Relaxed structures from a DFT study of these cases:
- Si2Cl6 adsorbed on a full inhibitor layer of (dimethylamino)trimethylsilane (bound by SiMe3(NMe2) → SiC5H14N* + ½ H2; 2.0 per nm²) on bare W(110)
- the reaction Si2Cl6 → Si(SiCl3)Cl2* + Cl* at a full inhibitor layer of (dimethylamino)trimethylsilane (bound by SiMe3(NMe2) → SiC5H14N* + ½ H2; 2.0 per nm²) on bare W(110)
- the reaction [C5H14NSi]* + Si2Cl6 → Cl* + [C5H14NSi]Si(SiCl3)Cl2* at a full inhibitor layer of (dimethylamino)trimethylsilane (bound by SiMe3(NMe2) → SiC5H14N* + ½ H2; 2.0 per nm²) on bare W(110)
- the reaction Si2Cl6 → Si2Cl5* + Cl* at a full inhibitor layer of (dimethylamino)trimethylsilane (bound by SiMe3(NMe2) → SiC5H14N* + ½ H2; 2.0 per nm²) on bare W(110)
- the reaction Si2Cl6 → Si2Cl6* (between the inhibitors) at a full inhibitor layer of (dimethylamino)trimethylsilane (bound by SiMe3(NMe2) → SiC5H14N* + ½ H2; 2.0 per nm²) on bare W(110)
- Si2Cl6 adsorbed on a full inhibitor layer of (dimethylamino)trimethylsilane (bound by SiMe3(NMe2) → SiC5H14N* + ½ H2; 2.0 per nm²), less one molecule per cell, on bare W(110)
- the reaction Si2Cl6 → Si(SiCl3)Cl2* + Cl* at a full inhibitor layer of (dimethylamino)trimethylsilane (bound by SiMe3(NMe2) → SiC5H14N* + ½ H2; 2.0 per nm²), less one molecule per cell, on bare W(110)

They can include metastable forms and reference structures, such as a clean host or a free molecule. Learned potentials proposed many of the starting structures, and made any amorphous part.

A slab (C15Cl6H42N3Si5W84), relaxed in r2SCAN+rVV10 with the first 42 atoms held:
155
Lattice="12.9382 0 0 -5.9863 11.47 0 0 0 30" pbc="T T F"
W 3.862 0.273 6
W 11.586 0.819 6
W 6.373 1.365 6
W 1.159 1.912 6
W 8.883 2.458 6
W 3.669 3.004 6
W -1.545 3.55 6
W 6.179 4.096 6
W 0.965 4.643 6
W 8.69 5.189 6
W 3.476 5.735 6
W -1.738 6.281 6
W 5.986 6.827 6
W 0.772 7.374 6
W 8.497 7.92 6
W 3.283 8.466 6
W -1.931 9.012 6
W 5.793 9.558 6
W 0.579 10.104 6
W -4.635 10.651 6
W 3.09 11.197 6
W 0 0 8.235
W 7.724 0.546 8.235
W 2.51 1.092 8.235
W 10.235 1.639 8.235
W 5.021 2.185 8.235
W -0.193 2.731 8.235
W 7.531 3.277 8.235
W 2.317 3.823 8.235
W 10.042 4.37 8.235
W 4.828 4.916 8.235
W -0.386 5.462 8.235
W 7.338 6.008 8.235
W 2.124 6.554 8.235
W -3.09 7.101 8.235
W 4.635 7.647 8.235
W -0.579 8.193 8.235
W 7.145 8.739 8.235
W 1.931 9.285 8.235
W -3.283 9.832 8.235
W 4.441 10.378 8.235
W -0.772 10.924 8.235
W 5.805 9.548 10.442
W 3.87 0.27 10.472
W 11.588 0.825 10.472
W 6.369 1.38 10.463
W 1.166 1.918 10.479
W 8.884 2.458 10.488
W 3.665 2.988 10.477
W -1.546 3.549 10.461
W 6.182 4.114 10.476
W 0.956 4.636 10.478
W 8.682 5.183 10.488
W 3.471 5.722 10.466
W -1.744 6.264 10.479
W 5.979 6.829 10.47
W 0.777 7.386 10.477
W 8.488 7.906 10.474
W 3.281 8.471 10.476
W -1.933 9.015 10.465
W 0.585 10.111 10.485
W -4.623 10.669 10.475
W 3.074 11.187 10.472
W 0.029 0.027 12.614
W 10.278 1.651 12.617
W 5.067 2.176 12.608
W 4.785 4.918 12.611
W -0.416 5.482 12.622
W 2.112 6.566 12.62
W -3.113 7.087 12.623
W 4.594 7.668 12.6
W -0.593 8.189 12.623
W 7.135 8.766 12.599
W -3.272 9.809 12.613
W 4.434 10.355 12.609
W -0.735 10.913 12.609
W 7.769 0.511 12.671
W 2.536 1.074 12.743
W -0.179 2.711 12.692
W 7.554 3.259 12.665
W 2.284 3.861 12.658
W 9.991 4.382 12.724
W 7.307 6.058 12.741
W 1.887 9.232 12.806
C 9.415 0.266 14.309
H 4.233 10.895 14.492
C 0.789 3.412 14.601
C 8.932 3.775 14.648
H 7.891 3.297 14.708
H 1.818 3.907 14.691
H 9.978 1.124 14.767
N 2.601 1.164 15.125
H 4.648 1.7 15.08
H 0.177 4.177 15.106
N 7.204 6.101 15.133
H 6.521 11.351 15.07
H 9.523 3.021 15.184
H 5.1 5.875 15.159
H -2.696 7.202 15.236
N 1.933 9.328 15.187
H 6.237 7.97 15.319
H 8.006 8.06 15.291
H -3.998 10.613 15.331
H 3.563 3.044 15.441
H 5.998 4.361 15.374
H 2.677 7.36 15.375
H 3.92 8.616 15.423
H -0.167 9.605 15.374
H -2.251 10.873 15.393
H 0.377 7.929 15.453
H 5.986 0.354 15.578
C 3.733 1.983 15.62
C 5.984 5.421 15.634
Si 1.041 1.909 15.683
C 7.157 7.484 15.663
C 2.91 8.362 15.75
Si 2.351 11.036 15.676
C -3.217 11.28 15.704
Si 8.684 5.245 15.752
C 0.614 8.952 15.76
C -0.258 0.585 15.897
C -2.857 6.456 16.023
H 11.725 1.081 16.092
H -1.921 5.893 16.099
C 6.833 0.502 16.242
H 7.057 1.573 16.241
H 3.902 1.808 16.691
H 5.892 5.533 16.72
H 7.165 7.484 16.763
H 2.863 8.357 16.845
H -3.252 11.315 16.803
H 6.942 11.46 16.783
H 0.636 8.998 16.859
H -3.014 6.988 16.968
H 4.4 10.475 17.047
C 3.429 10.942 17.217
H 6.562 0.204 17.26
Cl 1.027 5.901 17.43
C 1.311 2.45 17.47
H 7.555 3.815 17.5
C 8.299 4.615 17.489
H 9.596 0.494 17.568
H 2.058 3.235 17.574
H 0.369 2.839 17.868
H 9.222 4.211 17.918
H 2.929 10.408 18.031
H 1.607 1.611 18.108
H 7.954 5.405 18.163
Cl 4.851 7.459 18.811
Cl 4.467 4.16 18.925
Si 1.542 6.213 19.367
Si 3.836 5.933 19.7
Cl 1.069 8.126 19.896
Cl 0.541 4.906 20.561
Cl 4.202 5.966 21.701

A slab (C15Cl6H42N3Si5W84), relaxed in r2SCAN+rVV10 with the first 42 atoms held:
155
Lattice="12.9382 0 0 -5.9863 11.47 0 0 0 30" pbc="T T F"
W 3.862 0.273 6
W 11.586 0.819 6
W 6.373 1.365 6
W 1.159 1.912 6
W 8.883 2.458 6
W 3.669 3.004 6
W -1.545 3.55 6
W 6.179 4.096 6
W 0.965 4.643 6
W 8.69 5.189 6
W 3.476 5.735 6
W -1.738 6.281 6
W 5.986 6.827 6
W 0.772 7.374 6
W 8.497 7.92 6
W 3.283 8.466 6
W -1.931 9.012 6
W 5.793 9.558 6
W 0.579 10.104 6
W -4.635 10.651 6
W 3.09 11.197 6
W 0 0 8.235
W 7.724 0.546 8.235
W 2.51 1.092 8.235
W 10.235 1.639 8.235
W 5.021 2.185 8.235
W -0.193 2.731 8.235
W 7.531 3.277 8.235
W 2.317 3.823 8.235
W 10.042 4.37 8.235
W 4.828 4.916 8.235
W -0.386 5.462 8.235
W 7.338 6.008 8.235
W 2.124 6.554 8.235
W -3.09 7.101 8.235
W 4.635 7.647 8.235
W -0.579 8.193 8.235
W 7.145 8.739 8.235
W 1.931 9.285 8.235
W -3.283 9.832 8.235
W 4.441 10.378 8.235
W -0.772 10.924 8.235
W 5.805 9.547 10.443
W 3.868 0.269 10.474
W 11.585 0.823 10.469
W 6.368 1.379 10.465
W 1.167 1.918 10.478
W 8.883 2.459 10.487
W 3.668 2.986 10.471
W -1.541 3.552 10.465
W 6.184 4.115 10.474
W 0.957 4.64 10.473
W 8.685 5.183 10.488
W 3.473 5.725 10.463
W -1.744 6.266 10.481
W 5.982 6.83 10.469
W 0.775 7.386 10.48
W 8.489 7.906 10.475
W 3.281 8.471 10.477
W -1.932 9.016 10.466
W 0.583 10.11 10.487
W -4.623 10.669 10.477
W 3.072 11.186 10.471
W 0.027 0.029 12.609
W 10.271 1.65 12.614
W 5.061 2.177 12.603
W 2.294 3.863 12.632
W 4.789 4.923 12.608
W -0.406 5.468 12.642
W 2.124 6.578 12.62
W -3.107 7.086 12.62
W 4.598 7.67 12.602
W -0.591 8.186 12.623
W 7.133 8.77 12.604
W -3.273 9.818 12.615
W 4.436 10.355 12.614
W -0.744 10.917 12.618
W 7.764 0.509 12.67
W -0.186 2.708 12.677
W 7.553 3.26 12.664
W 9.989 4.379 12.73
W 7.307 6.06 12.741
W 2.518 1.084 12.763
W 1.886 9.235 12.81
C 9.409 0.265 14.306
C 0.754 3.571 14.522
H 4.232 10.895 14.493
C 8.929 3.777 14.649
H 1.807 4.029 14.617
H 7.885 3.304 14.707
H 9.968 1.123 14.765
H 0.179 4.371 15.028
N 2.531 1.278 15.145
H 4.6 1.708 15.123
H 5.103 5.886 15.146
N 7.206 6.109 15.131
H 12.423 0.083 15.221
H 9.515 3.021 15.189
H -2.69 7.201 15.238
N 1.921 9.321 15.191
H 6.245 7.981 15.316
H 8.015 8.067 15.285
H 3.58 3.119 15.4
H 5.998 4.372 15.384
H 2.63 7.345 15.411
H 3.899 8.577 15.418
H -0.184 9.593 15.362
H -4.154 10.761 15.412
H 0.371 7.923 15.492
H -2.4 10.953 15.488
H 5.977 0.368 15.566
C 3.693 2.061 15.631
C 5.983 5.435 15.631
Si 0.99 2.101 15.668
C 7.165 7.493 15.659
Si 2.341 11.033 15.671
Si 8.683 5.249 15.752
C 2.888 8.349 15.763
C 0.601 8.957 15.77
C -3.353 11.407 15.773
C -0.341 0.834 16
C -2.857 6.458 16.027
H 11.656 1.371 16.146
H -1.922 5.896 16.114
C 6.825 0.507 16.231
H 7.06 1.575 16.23
H 3.829 1.927 16.712
H 5.885 5.561 16.715
H 7.173 7.495 16.759
H 2.589 0.013 16.87
H -0.11 0.314 16.937
H 2.854 8.365 16.858
H 0.62 9.037 16.866
H -3.023 6.995 16.969
H 4.394 10.476 17.032
H 6.548 0.213 17.249
C 3.424 10.944 17.209
C 1.307 2.793 17.394
H 2.017 3.62 17.391
H 7.546 3.818 17.493
C 8.289 4.619 17.488
H 9.596 0.497 17.552
H 0.363 3.172 17.796
H 9.209 4.216 17.924
H 2.931 10.415 18.029
H 1.671 2.033 18.092
Cl 0.908 6.287 18.077
H 7.938 5.409 18.159
Cl 4.857 7.458 18.835
Cl 4.515 4.149 18.881
Si 4.034 5.882 19.831
Si 1.72 6.159 19.934
Cl 0.914 4.585 20.935
Cl 1.349 7.89 20.943
Cl 4.759 5.834 21.731

A slab (C15Cl6H42N3Si5W84), relaxed in r2SCAN+rVV10 with the first 42 atoms held:
155
Lattice="12.9382 0 0 -5.9863 11.47 0 0 0 30" pbc="T T F"
W 3.862 0.273 6
W 11.586 0.819 6
W 6.373 1.365 6
W 1.159 1.912 6
W 8.883 2.458 6
W 3.669 3.004 6
W -1.545 3.55 6
W 6.179 4.096 6
W 0.965 4.643 6
W 8.69 5.189 6
W 3.476 5.735 6
W -1.738 6.281 6
W 5.986 6.827 6
W 0.772 7.374 6
W 8.497 7.92 6
W 3.283 8.466 6
W -1.931 9.012 6
W 5.793 9.558 6
W 0.579 10.104 6
W -4.635 10.651 6
W 3.09 11.197 6
W 0 0 8.235
W 7.724 0.546 8.235
W 2.51 1.092 8.235
W 10.235 1.639 8.235
W 5.021 2.185 8.235
W -0.193 2.731 8.235
W 7.531 3.277 8.235
W 2.317 3.823 8.235
W 10.042 4.37 8.235
W 4.828 4.916 8.235
W -0.386 5.462 8.235
W 7.338 6.008 8.235
W 2.124 6.554 8.235
W -3.09 7.101 8.235
W 4.635 7.647 8.235
W -0.579 8.193 8.235
W 7.145 8.739 8.235
W 1.931 9.285 8.235
W -3.283 9.832 8.235
W 4.441 10.378 8.235
W -0.772 10.924 8.235
W 3.867 0.257 10.466
W 11.588 0.819 10.467
W 6.367 1.372 10.463
W 1.159 1.922 10.452
W 8.872 2.457 10.474
W 3.669 3.002 10.475
W -1.541 3.553 10.464
W 6.175 4.106 10.477
W 0.974 4.654 10.496
W 8.687 5.187 10.482
W 3.484 5.738 10.476
W -1.75 6.273 10.47
W 5.997 6.831 10.456
W 0.769 7.371 10.487
W 8.505 7.928 10.489
W 3.28 8.458 10.483
W -1.934 9.008 10.476
W 5.8 9.553 10.451
W 0.584 10.111 10.467
W -4.633 10.651 10.469
W 3.078 11.193 10.477
W 0.024 0.027 12.627
W 2.517 1.08 12.58
W 10.271 1.655 12.601
W -0.228 2.715 12.635
W 7.526 3.236 12.639
W 4.846 4.93 12.614
W -0.425 5.465 12.643
W -3.108 7.133 12.613
W 4.61 7.706 12.608
W -0.587 8.154 12.629
W 7.128 8.795 12.612
W 1.912 9.243 12.645
W 4.465 10.412 12.646
W -0.707 10.901 12.579
W 7.812 0.505 12.726
W 5.052 2.191 12.658
W 2.394 3.786 12.683
W 9.938 4.396 12.703
W 7.306 6.079 12.705
W 2.106 6.462 12.802
W -3.289 9.867 12.792
C 9.439 0.412 14.392
H 10.264 1.21 14.547
C 3.187 1.99 14.469
H 7.841 3.116 14.622
C 8.796 3.746 14.604
Cl 3.04 8.011 14.606
H 4.093 10.935 14.586
H -0.872 11.21 14.734
H 4.275 2.118 14.761
H 2.714 2.941 14.838
H 4.93 5.763 14.788
Cl -0.54 4.077 14.865
Si 1.167 5.701 14.959
N 7.025 6.018 15.036
H 9.47 3.034 15.086
H -1.007 9.429 15.084
N -2.852 10.472 15.076
H -5.849 11.382 15.147
H 5.822 4.263 15.231
H 7.724 7.988 15.187
H 5.967 7.825 15.315
C -1.401 10.417 15.315
C 5.765 5.34 15.393
H -2.551 6.567 15.427
H -3.217 8.465 15.527
Si 2.521 0.64 15.628
C 6.924 7.381 15.6
H 0.239 1.564 15.784
Si 8.391 5.091 15.808
C 0.669 0.563 15.858
C -3.449 9.439 15.947
H -4.526 9.573 15.995
H 6.388 0.532 16.121
H 7.004 2.164 16.062
Cl 0.01 7.2 16.05
Si 8.849 0.5 16.231
C -3.085 6.12 16.267
H 5.501 5.535 16.434
H 4.93 10.052 16.435
H -1.159 10.635 16.363
C 7.148 1.193 16.528
H -2.376 5.436 16.744
H 6.989 7.37 16.699
H 10.297 2.532 16.827
H 0.452 0.184 16.863
N 2.899 10.385 16.897
H -3.323 6.888 17.005
H -3.034 9.486 16.961
H 11.119 1.004 17.082
Si 1.934 4.984 17.148
H 4.078 8.658 17.103
C 10.148 1.502 17.154
Cl 3.689 3.901 17.225
C 4.174 9.747 17.166
C 3.194 0.798 17.378
H 4.236 1.114 17.436
H 6.875 3.859 17.454
C 7.766 4.485 17.476
H 1.662 8.803 17.505
H 6.981 1.302 17.604
H 0.904 10.387 17.562
C 1.838 9.854 17.732
H 2.598 1.534 17.919
H -2.895 11.321 17.914
Cl 0.507 3.775 18.042
H 8.562 3.912 17.959
H 7.554 5.338 18.129
H 9.874 1.527 18.214
H 4.557 9.988 18.171
Cl 2.322 6.481 18.51
H 2.081 9.932 18.804

A slab (C15H42N3Si3W84), relaxed in r2SCAN+rVV10 with the first 42 atoms held:
147
Lattice="12.9382 0 0 -5.9863 11.47 0 0 0 25" pbc="T T F"
W 3.862 0.273 6
W 11.586 0.819 6
W 6.373 1.365 6
W 1.159 1.912 6
W 8.883 2.458 6
W 3.669 3.004 6
W -1.545 3.55 6
W 6.179 4.096 6
W 0.965 4.643 6
W 8.69 5.189 6
W 3.476 5.735 6
W -1.738 6.281 6
W 5.986 6.827 6
W 0.772 7.374 6
W 8.497 7.92 6
W 3.283 8.466 6
W -1.931 9.012 6
W 5.793 9.558 6
W 0.579 10.104 6
W -4.635 10.651 6
W 3.09 11.197 6
W 0 0 8.235
W 7.724 0.546 8.235
W 2.51 1.092 8.235
W 10.235 1.639 8.235
W 5.021 2.185 8.235
W -0.193 2.731 8.235
W 7.531 3.277 8.235
W 2.317 3.823 8.235
W 10.042 4.37 8.235
W 4.828 4.916 8.235
W -0.386 5.462 8.235
W 7.338 6.008 8.235
W 2.124 6.554 8.235
W -3.09 7.101 8.235
W 4.635 7.647 8.235
W -0.579 8.193 8.235
W 7.145 8.739 8.235
W 1.931 9.285 8.235
W -3.283 9.832 8.235
W 4.441 10.378 8.235
W -0.772 10.924 8.235
W 3.864 0.271 10.465
W 11.587 0.826 10.486
W 6.363 1.376 10.45
W 1.16 1.917 10.482
W 8.882 2.456 10.485
W 3.663 2.992 10.476
W -1.548 3.537 10.459
W 6.191 4.121 10.489
W 0.959 4.637 10.478
W 8.679 5.187 10.482
W 3.476 5.72 10.462
W -1.743 6.274 10.482
W 5.989 6.827 10.484
W 0.773 7.375 10.464
W 8.486 7.901 10.49
W 3.288 8.471 10.473
W -1.935 9.012 10.461
W 5.805 9.557 10.456
W 0.582 10.11 10.472
W -4.626 10.669 10.475
W 3.094 11.204 10.473
W 0.03 0.034 12.636
W 5.05 2.189 12.616
W 7.503 3.267 12.643
W 10.034 4.387 12.645
W 4.771 4.913 12.618
W -0.419 5.501 12.615
W 2.1 6.57 12.637
W -3.074 7.132 12.635
W 4.599 7.657 12.589
W -0.576 8.195 12.649
W 7.143 8.781 12.602
W 1.897 9.229 12.638
W -3.251 9.81 12.612
W 4.415 10.373 12.64
W -0.716 10.896 12.603
W 7.748 0.533 12.658
W 2.563 1.057 12.713
W 10.242 1.638 12.697
W -0.176 2.714 12.704
W 2.276 3.867 12.659
W 7.312 6.039 12.849
C 9.449 0.36 14.389
C 8.412 4.426 14.391
H 2.352 11.453 14.46
C 0.883 3.305 14.623
H 9.526 4.203 14.592
H 4.006 10.818 14.571
H 7.928 3.449 14.707
H 1.889 3.853 14.693
H 4.867 1.587 15.01
H 6.374 8.779 15.016
H -5.743 11.064 14.959
N 2.804 1.115 15.081
H 4.788 7.047 15.148
H 0.262 4.036 15.163
N 6.884 6.743 15.218
H -3.676 10.521 15.242
H 3.799 2.989 15.298
H 8.121 8.46 15.27
H -1.95 10.892 15.349
H 5.272 5.369 15.418
C 3.951 1.936 15.527
H -2.844 7.155 15.474
H 11.962 0.673 15.616
C 7.113 8.156 15.552
C -2.948 11.232 15.639
C 0.056 0.362 15.732
Si 1.233 1.807 15.673
H 10.916 2.829 15.682
C 5.519 6.406 15.658
Si 8.13 5.614 15.798
H 7.151 1.988 15.975
H 2.877 9.659 15.995
Si 9.423 0.928 16.217
C -3.252 6.52 16.268
H 7.051 0.331 16.539
H -2.474 5.791 16.514
C 7.625 1.258 16.634
H 4.129 1.808 16.603
C 10.482 2.43 16.604
H 6.962 8.344 16.625
H 5.409 6.566 16.74
H -3.011 11.241 16.737
H -5.843 11.306 16.689
H 4.122 8.946 17.016
C 3.37 9.744 16.966
H 9.881 3.218 17.06
H 6.6 4.132 17.121
N 3.997 11.041 17.143
H -3.421 7.142 17.152
H 11.303 2.207 17.284
C 7.46 4.77 17.332
C 1.496 2.367 17.452
H 2.154 3.237 17.514
H 7.535 1.609 17.666
H 2.618 9.538 17.743
H 8.221 4.148 17.807
H 0.535 2.665 17.88
H 1.905 1.581 18.092
H 7.152 5.52 18.066
C 4.692 11.119 18.406
H 11.145 0.624 18.547
H 5.484 10.359 18.455
H 4.022 10.943 19.261

A slab (C15Cl6H42N3Si5W84), relaxed in r2SCAN+rVV10 with the first 42 atoms held:
155
Lattice="12.9382 0 0 -5.9863 11.47 0 0 0 30" pbc="T T F"
W 3.862 0.273 6
W 11.586 0.819 6
W 6.373 1.365 6
W 1.159 1.912 6
W 8.883 2.458 6
W 3.669 3.004 6
W -1.545 3.55 6
W 6.179 4.096 6
W 0.965 4.643 6
W 8.69 5.189 6
W 3.476 5.735 6
W -1.738 6.281 6
W 5.986 6.827 6
W 0.772 7.374 6
W 8.497 7.92 6
W 3.283 8.466 6
W -1.931 9.012 6
W 5.793 9.558 6
W 0.579 10.104 6
W -4.635 10.651 6
W 3.09 11.197 6
W 0 0 8.235
W 7.724 0.546 8.235
W 2.51 1.092 8.235
W 10.235 1.639 8.235
W 5.021 2.185 8.235
W -0.193 2.731 8.235
W 7.531 3.277 8.235
W 2.317 3.823 8.235
W 10.042 4.37 8.235
W 4.828 4.916 8.235
W -0.386 5.462 8.235
W 7.338 6.008 8.235
W 2.124 6.554 8.235
W -3.09 7.101 8.235
W 4.635 7.647 8.235
W -0.579 8.193 8.235
W 7.145 8.739 8.235
W 1.931 9.285 8.235
W -3.283 9.832 8.235
W 4.441 10.378 8.235
W -0.772 10.924 8.235
W -1.957 9.031 10.417
W 3.866 0.279 10.451
W 11.589 0.816 10.459
W 6.381 1.366 10.482
W 1.173 1.921 10.467
W 8.89 2.474 10.494
W 3.678 2.99 10.482
W -1.535 3.57 10.465
W 6.203 4.098 10.469
W 0.976 4.646 10.505
W 8.681 5.19 10.491
W 3.486 5.707 10.453
W -1.753 6.255 10.491
W 5.979 6.822 10.463
W 0.773 7.372 10.463
W 8.476 7.904 10.467
W 3.276 8.464 10.481
W 5.789 9.555 10.457
W 0.594 10.113 10.498
W -4.638 10.662 10.468
W 3.074 11.191 10.512
W 10.308 1.671 12.606
W 5.089 2.178 12.603
W -0.178 2.672 12.599
W 4.802 4.941 12.606
W -3.162 7.121 12.624
W 4.592 7.722 12.575
W -0.669 8.176 12.576
W 7.121 8.791 12.615
W -3.261 9.814 12.572
W -0.719 10.858 12.599
W -5.961 11.456 12.614
W 2.603 1.031 12.711
W 7.548 3.268 12.675
W 2.274 3.704 12.735
W -0.419 5.535 12.701
W 7.232 6.085 12.709
W 2.176 6.491 12.708
W 4.402 10.365 12.676
W 7.843 0.602 12.792
W 9.997 4.366 12.816
W 1.889 9.159 12.813
Si 0.681 7.387 14.442
C 9.553 0.526 14.462
H 10.471 1.216 14.536
H -0.066 2.726 14.582
C 1.044 3.006 14.596
C 8.676 4.102 14.649
Cl 3.236 5.084 14.569
H -2.541 7.601 14.638
Cl 0.812 10.735 14.581
H 4.038 10.95 14.61
H 7.577 3.832 14.697
Cl -1.45 4.753 14.807
H 7.67 8.477 14.84
H 5.044 1.34 14.861
H 7.143 11.052 14.979
N 2.988 0.847 15.064
N 7.094 6.442 15.12
H 1.003 3.947 15.158
H 5.92 8.192 15.161
H -3.614 10.296 15.176
H 3.982 2.704 15.335
H 9.158 3.337 15.264
H -1.859 10.54 15.274
C 6.936 7.875 15.412
C 4.167 1.639 15.467
C -3.055 7.18 15.535
Si 8.684 5.734 15.584
H 5.067 6.241 15.625
C -2.826 10.942 15.579
Si 1.517 1.623 15.727
H 5.964 4.715 15.661
C 0.238 0.274 15.843
H 7.012 2.095 15.891
C 6.015 5.78 15.888
H 12.187 0.709 15.962
H -3.55 8.033 16.002
H 4.957 10.07 16.117
H -2.212 6.909 16.17
Si 9.091 0.809 16.323
H 10.933 2.601 16.347
H 4.433 1.451 16.514
H 7.106 8.103 16.476
C 7.39 1.486 16.714
H -2.878 10.916 16.678
H -5.562 11.108 16.714
Si 0.781 7.254 16.766
H 6.673 0.685 16.894
H 6.169 5.918 16.965
C 10.35 2.02 17.066
C 4.558 10.101 17.131
N 3.263 10.76 17.167
C 8.689 5.352 17.426
C 1.846 2.263 17.453
H 2.494 3.142 17.453
Cl 2.719 7.143 17.469
H 4.461 9.07 17.478
H 7.443 2.109 17.611
Cl -0.105 8.924 17.607
H 11.058 1.472 17.695
H 9.839 2.734 17.715
H 8.022 4.533 17.7
H 9.706 5.072 17.714
Cl -0.142 5.654 17.701
H 5.301 10.599 17.777
H 0.894 2.571 17.896
H 8.421 6.229 18.024
H 2.285 1.509 18.111
C 2.754 10.743 18.535
H 1.762 11.188 18.591
H 2.675 9.71 18.886
H 3.417 11.282 19.234

A slab (C15Cl6H42N3Si5W84), relaxed in r2SCAN+rVV10 with the first 42 atoms held:
155
Lattice="12.9382 0 0 -5.9863 11.47 0 0 0 30" pbc="T T F"
W 3.862 0.273 6
W 11.586 0.819 6
W 6.373 1.365 6
W 1.159 1.912 6
W 8.883 2.458 6
W 3.669 3.004 6
W -1.545 3.55 6
W 6.179 4.096 6
W 0.965 4.643 6
W 8.69 5.189 6
W 3.476 5.735 6
W -1.738 6.281 6
W 5.986 6.827 6
W 0.772 7.374 6
W 8.497 7.92 6
W 3.283 8.466 6
W -1.931 9.012 6
W 5.793 9.558 6
W 0.579 10.104 6
W -4.635 10.651 6
W 3.09 11.197 6
W 0 0 8.235
W 7.724 0.546 8.235
W 2.51 1.092 8.235
W 10.235 1.639 8.235
W 5.021 2.185 8.235
W -0.193 2.731 8.235
W 7.531 3.277 8.235
W 2.317 3.823 8.235
W 10.042 4.37 8.235
W 4.828 4.916 8.235
W -0.386 5.462 8.235
W 7.338 6.008 8.235
W 2.124 6.554 8.235
W -3.09 7.101 8.235
W 4.635 7.647 8.235
W -0.579 8.193 8.235
W 7.145 8.739 8.235
W 1.931 9.285 8.235
W -3.283 9.832 8.235
W 4.441 10.378 8.235
W -0.772 10.924 8.235
W 3.488 5.695 10.45
W 0.764 7.363 10.438
W -1.962 9.025 10.441
W 5.802 9.548 10.446
W 3.86 0.27 10.481
W 11.587 0.819 10.464
W 6.372 1.364 10.464
W 1.177 1.928 10.491
W 8.882 2.462 10.486
W 3.671 2.976 10.47
W -1.534 3.562 10.475
W 6.189 4.089 10.463
W 0.963 4.648 10.492
W 8.679 5.189 10.489
W -1.748 6.274 10.494
W 5.985 6.822 10.469
W 8.486 7.915 10.47
W 3.282 8.457 10.479
W 0.582 10.103 10.49
W -4.64 10.68 10.47
W 3.077 11.187 10.481
W -0.005 0.022 12.588
W 10.253 1.604 12.598
W 5.046 2.169 12.614
W -0.254 2.727 12.637
W 7.548 3.242 12.648
W 4.792 4.855 12.588
W 2.171 6.485 12.64
W -3.172 7.049 12.65
W 4.664 7.728 12.613
W -0.648 8.208 12.641
W 7.144 8.761 12.614
W -3.304 9.816 12.607
W -0.707 10.976 12.624
W 7.78 0.48 12.736
W -0.367 5.555 12.696
W 7.294 6.063 12.69
W 1.902 9.223 12.687
W 4.398 10.329 12.667
W 2.506 1.101 12.794
W 2.3 3.744 12.803
W 9.976 4.339 12.76
C 9.463 0.368 14.411
Si 0.752 7.321 14.433
Cl 3.91 6.373 14.459
Cl -1.583 9.617 14.485
H 10.223 1.215 14.593
C 8.8 3.849 14.622
Cl -1.107 4.175 14.568
H 4.171 10.93 14.572
H 7.72 3.498 14.698
H -3.399 7.595 14.676
C 2.129 3.838 14.979
H 9.337 3.051 15.132
H 4.583 0.437 15.178
N 2.531 0.979 15.276
H 3.142 4.091 15.322
H 5.776 4.307 15.283
H 1.495 4.68 15.275
N 7.096 5.994 15.322
H -2.015 6.593 15.301
C -3.06 6.853 15.446
H 7.555 8.065 15.363
H -0.623 1.521 15.53
H 4.294 2.128 15.524
H -5.074 11.104 15.539
H 5.86 7.673 15.636
H -3.5 10.338 15.616
C 3.938 1.112 15.724
Si 8.739 5.391 15.672
H 4.634 9.43 15.677
H 6.703 1.557 15.813
C 6.878 7.356 15.849
C -4.049 11.232 15.887
H 0.432 11.288 15.924
Si 1.696 2.407 16.035
C 6.141 5.056 15.99
Si 8.79 0.33 16.216
H -3.108 7.475 16.35
C 6.973 0.65 16.359
C -0.064 1.908 16.384
H 5.289 5.607 16.382
C 4.474 9.662 16.732
H 4.039 0.909 16.796
H 9.974 2.525 16.833
H -0.604 2.761 16.795
H 6.602 4.539 16.837
Si 0.725 7.163 16.759
H 7.038 7.405 16.936
N 3.161 10.248 16.946
H -4.044 11.312 16.983
H 5.307 10.304 17.076
H -0.043 1.14 17.161
C 9.713 1.573 17.287
H 4.541 8.722 17.285
H 6.667 0.768 17.402
C 8.925 4.986 17.499
Cl -0.39 5.598 17.543
H 10.641 1.124 17.644
Cl 2.581 6.809 17.589
Cl -0.11 8.826 17.644
H 9.982 4.813 17.714
C 2.393 2.698 17.761
H 3.421 3.066 17.754
H 8.378 4.106 17.834
H 8.617 5.84 18.112
H 9.101 1.791 18.167
H 1.776 3.476 18.221
H 2.345 1.822 18.413
C 2.868 10.261 18.381
H 1.914 10.749 18.58
H 2.798 9.238 18.756
H 3.647 10.78 18.96
